Relaxed crystal structures

Zr6NiSi2 (I4/m), relaxed in r2SCAN:
{"group": "I4/m", "cell": {"a": 6.59, "c": 15.873}, "sites": [["Zr", "8h", 0.3339, 0.1563, 0], ["Zr", "16i", 0.1582, 0.3437, 0.167], ["Ni", "4e", 0, 0, 0.0789], ["Si", "4e", 0, 0, 0.2451], ["Si", "4e", 0, 0, 0.418]]}

Sr6NiZn2 (I4/m), relaxed in r2SCAN:
{"group": "I4/m", "cell": {"a": 7.936, "c": 21.019}, "sites": [["Sr", "8h", 0.3194, 0.181, 0], ["Sr", "16i", 0.1629, 0.3033, 0.1648], ["Ni", "4e", 0, 0, 0.055], ["Zn", "4e", 0, 0, 0.2699], ["Zn", "4e", 0, 0, 0.3981]]}

Ni3In4Ga3 (Im-3m), relaxed in r2SCAN:
{"group": "Im-3m", "cell": {"a": 8.891}, "sites": [["Ni", "12e", 0.3654, 0, 0], ["Ga", "12d", 0.25, 0, 0.5], ["In", "16f", 0.1616, 0.1616, 0.1616]]}

Ba6NiCd2 (I4/m), relaxed in r2SCAN:
{"group": "I4/m", "cell": {"a": 8.366, "c": 23.026}, "sites": [["Ba", "8h", 0.3082, 0.177, 0], ["Ba", "16i", 0.1744, 0.2967, 0.1632], ["Ni", "4e", 0, 0, 0.0502], ["Cd", "4e", 0, 0, 0.263], ["Cd", "4e", 0, 0, 0.4114]]}

Ba8Ni2Cd7 (I4/mmm), relaxed in r2SCAN:
{"group": "I4/mmm", "cell": {"a": 8.486, "c": 16.596}, "sites": [["Ba", "16m", 0.2449, 0.2449, 0.1218], ["Ni", "4e", 0, 0, 0.0719], ["Cd", "2b", 0, 0, 0.5], ["Cd", "4c", 0, 0.5, 0], ["Cd", "4d", 0, 0.5, 0.25], ["Cd", "4e", 0, 0, 0.2382]]}

NiZr3Te6 (P-1), relaxed in r2SCAN:
{"group": "P-1", "cell": {"a": 8.055, "b": 10.645, "c": 7.799, "alpha": 112.57, "beta": 74.93, "gamma": 79.19}, "sites": [["Zr", "2i", 0.0814, 0.1674, 0.483], ["Zr", "2i", 0.5928, 0.1651, 0.4828], ["Zr", "2i", 0.2415, 0.5146, 0.5217], ["Ni", "2i", 0.908, 0.1761, 0.1866], ["Te", "2i", 0.9583, 0.9512, 0.2225], ["Te", "2i", 0.4462, 0.9667, 0.2425], ["Te", "2i", 0.1306, 0.307, 0.2282], ["Te", "2i", 0.601, 0.3079, 0.2285], ["Te", "2i", 0.28, 0.6387, 0.2438], ["Te", "2i", 0.777, 0.6416, 0.2482]]}

NiZr3Te6 (P-1), relaxed in r2SCAN:
{"group": "P-1", "cell": {"a": 8.185, "b": 10.816, "c": 8.135, "alpha": 112.17, "beta": 75.35, "gamma": 79.07}, "sites": [["Zr", "2i", 0.2676, 0.0009, 0], ["Zr", "2i", 0.9138, 0.344, -0.0045], ["Zr", "2i", 0.4175, 0.3327, 0.0031], ["Ni", "2i", 0.9301, 0.1572, 0.1183], ["Te", "2i", 0.9445, 0.9717, 0.2467], ["Te", "2i", 0.4438, 0.9686, 0.2557], ["Te", "2i", 0.1131, 0.3093, 0.2532], ["Te", "2i", 0.6046, 0.3107, 0.254], ["Te", "2i", 0.2809, 0.6376, 0.249], ["Te", "2i", 0.7742, 0.6395, 0.2519]]}

NiZr2NbTe6 (P-1), relaxed in r2SCAN:
{"group": "P-1", "cell": {"a": 7.992, "b": 10.578, "c": 8.144, "alpha": 112.11, "beta": 75.84, "gamma": 79.09}, "sites": [["Nb", "2i", 0.2791, -0.0008, 0.0016], ["Zr", "2i", 0.9187, 0.336, -0.0135], ["Zr", "2i", 0.417, 0.33, -0.004], ["Ni", "2i", 0.94, 0.1375, 0.1058], ["Te", "2i", 0.945, 0.9702, 0.2613], ["Te", "2i", 0.4428, 0.9791, 0.2565], ["Te", "2i", 0.1127, 0.3026, 0.2499], ["Te", "2i", 0.612, 0.3009, 0.2488], ["Te", "2i", 0.2828, 0.635, 0.255], ["Te", "2i", 0.7709, 0.6399, 0.2563]]}

NiZr3SbTe5 (P-1), relaxed in r2SCAN:
{"group": "P-1", "cell": {"a": 8.178, "b": 10.84, "c": 8.018, "alpha": 112.06, "beta": 75.01, "gamma": 79.14}, "sites": [["Zr", "2i", 0.2718, 0.0002, -0.0012], ["Zr", "2i", 0.9147, 0.3437, -0.0039], ["Zr", "2i", 0.4175, 0.3344, -0.0034], ["Ni", "2i", 0.9232, 0.1599, 0.1438], ["Sb", "2i", 0.9507, 0.9626, 0.2348], ["Te", "2i", 0.4404, 0.9672, 0.2613], ["Te", "2i", 0.1134, 0.3088, 0.2527], ["Te", "2i", 0.6041, 0.3095, 0.2535], ["Te", "2i", 0.2789, 0.636, 0.2537], ["Te", "2i", 0.7719, 0.6406, 0.2579]]}
